Relaxed crystal structures

SiC (R-3), relaxed in r2SCAN:
{"group": "R-3", "cell": {"a": 8.183, "c": 8.874}, "sites": [["Si", "18f", -0.0072, 0.2277, 0.099], ["C", "18f", 0.2215, 0.2367, 0.1161]]}

SiC2 (P42/mmc), relaxed in r2SCAN:
{"group": "P4_2/mmc", "cell": {"a": 3.99, "c": 5.346}, "sites": [["Si", "2e", 0, 0, 0.25], ["C", "4j", 0.3327, 0, 0]]}

SiC3 (F-43m), relaxed in r2SCAN:
{"group": "F-43m", "cell": {"a": 9.716}, "sites": [["Si", "16e", 0.0924, 0.0924, 0.0924], ["C", "16e", 0.8954, 0.8954, 0.8954], ["C", "16e", 0.1967, 0.1967, 0.1967], ["C", "16e", 0.8054, 0.8054, 0.8054]]}

SiBC2 (F-43m), relaxed in r2SCAN:
{"group": "F-43m", "cell": {"a": 9.918}, "sites": [["Si", "16e", 0.0917, 0.0917, 0.0917], ["C", "16e", 0.8999, 0.8999, 0.8999], ["C", "16e", 0.197, 0.197, 0.197], ["B", "16e", 0.8107, 0.8107, 0.8107]]}

SiC3 (C2/m), relaxed in r2SCAN:
{"group": "I2/m", "cell": {"a": 8.889, "b": 3.182, "c": 9.415, "beta": 94.23}, "sites": [["Si", "4i", 0.1445, 0, 0.7932], ["C", "4i", 0.3633, 0, 0.818], ["C", "4i", 0.0358, 0, 0.9472], ["C", "4i", 0.4585, 0, 0.9461]]}

SiC3 (Pnma), relaxed in r2SCAN:
{"group": "Pnma", "cell": {"a": 8.711, "b": 3.186, "c": 9.45}, "sites": [["Si", "4c", 0.1107, 0.25, 0.0503], ["C", "4c", 0.8876, 0.25, 0.0614], ["C", "4c", 0.223, 0.25, 0.2057], ["C", "4c", 0.2993, 0.25, 0.3138]]}

SiC3 (P42/nmc), relaxed in r2SCAN:
{"group": "P4_2/nmc", "origin": 1, "cell": {"a": 6.747, "c": 9.958}, "sites": [["Si", "8g", 0, 0.1927, 0.0959], ["C", "8g", 0, 0.2098, 0.9043], ["C", "8g", 0, 0.3859, 0.219], ["C", "8g", 0, 0.3903, 0.8236]]}

LiSiC2 (I-4m2), relaxed in r2SCAN:
{"group": "I-4m2", "cell": {"a": 7.148, "c": 9.565}, "sites": [["Si", "8i", 0, 0.176, 0.0875], ["C", "8i", 0, 0.1976, 0.8908], ["C", "8i", 0, 0.3963, 0.1925], ["Li", "8h", 0.6839, 0.1839, 0.25]]}

NaSiC2 (F-43m), relaxed in r2SCAN:
{"group": "F-43m", "cell": {"a": 9.894}, "sites": [["Si", "16e", 0.0882, 0.0882, 0.0882], ["C", "16e", 0.897, 0.897, 0.897], ["C", "16e", 0.1963, 0.1963, 0.1963], ["Na", "16e", 0.6453, 0.6453, 0.6453]]}

LiSiC2 (I41/amd), relaxed in r2SCAN:
{"group": "I4_1/amd", "origin": 1, "cell": {"a": 13.192, "c": 5.931}, "sites": [["Si", "16h", 0, 0.0954, 0.868], ["C", "16h", 0, 0.1049, 0.1834], ["C", "16h", 0, 0.212, 0.6871], ["Li", "16g", 0.1101, 0.1101, 0.5]]}

LiSiC2 (I41/a), relaxed in r2SCAN:
{"group": "I4_1/a", "origin": 1, "cell": {"a": 13.164, "c": 6.165}, "sites": [["Si", "16f", 0.0043, 0.091, 0.8497], ["C", "16f", 0.002, 0.1106, 0.1533], ["C", "16f", 0.0026, 0.2074, 0.6682], ["Li", "16f", 0.0559, 0.2322, 0.2882]]}

Li2BeSi4C8 (Imm2), relaxed in r2SCAN:
{"group": "Imm2", "cell": {"a": 6.499, "b": 6.324, "c": 10.881}, "sites": [["Si", "4d", 0, 0.1859, 0.0848], ["Si", "4c", 0.1924, 0, 0.9175], ["C", "4d", 0, 0.2339, 0.9084], ["C", "4c", 0.2293, 0, 0.0864], ["C", "4d", 0, 0.379, 0.206], ["C", "4c", 0.3815, 0, 0.7959], ["Be", "2b", 0, 0.5, 0.895], ["Li", "4d", 0, 0.6801, 0.6573]]}

LiSiC2 (P-4n2), relaxed in r2SCAN:
{"group": "P-4n2", "cell": {"a": 7.145, "c": 9.526}, "sites": [["Li", "4f", 0.1458, 0.3542, 0.25], ["Li", "4g", 0.217, 0.717, 0.25], ["Si", "8i", 0.0108, 0.8243, 0.5878], ["C", "8i", 0.0007, 0.6036, 0.6922], ["C", "8i", 0.0112, 0.8023, 0.3902]]}
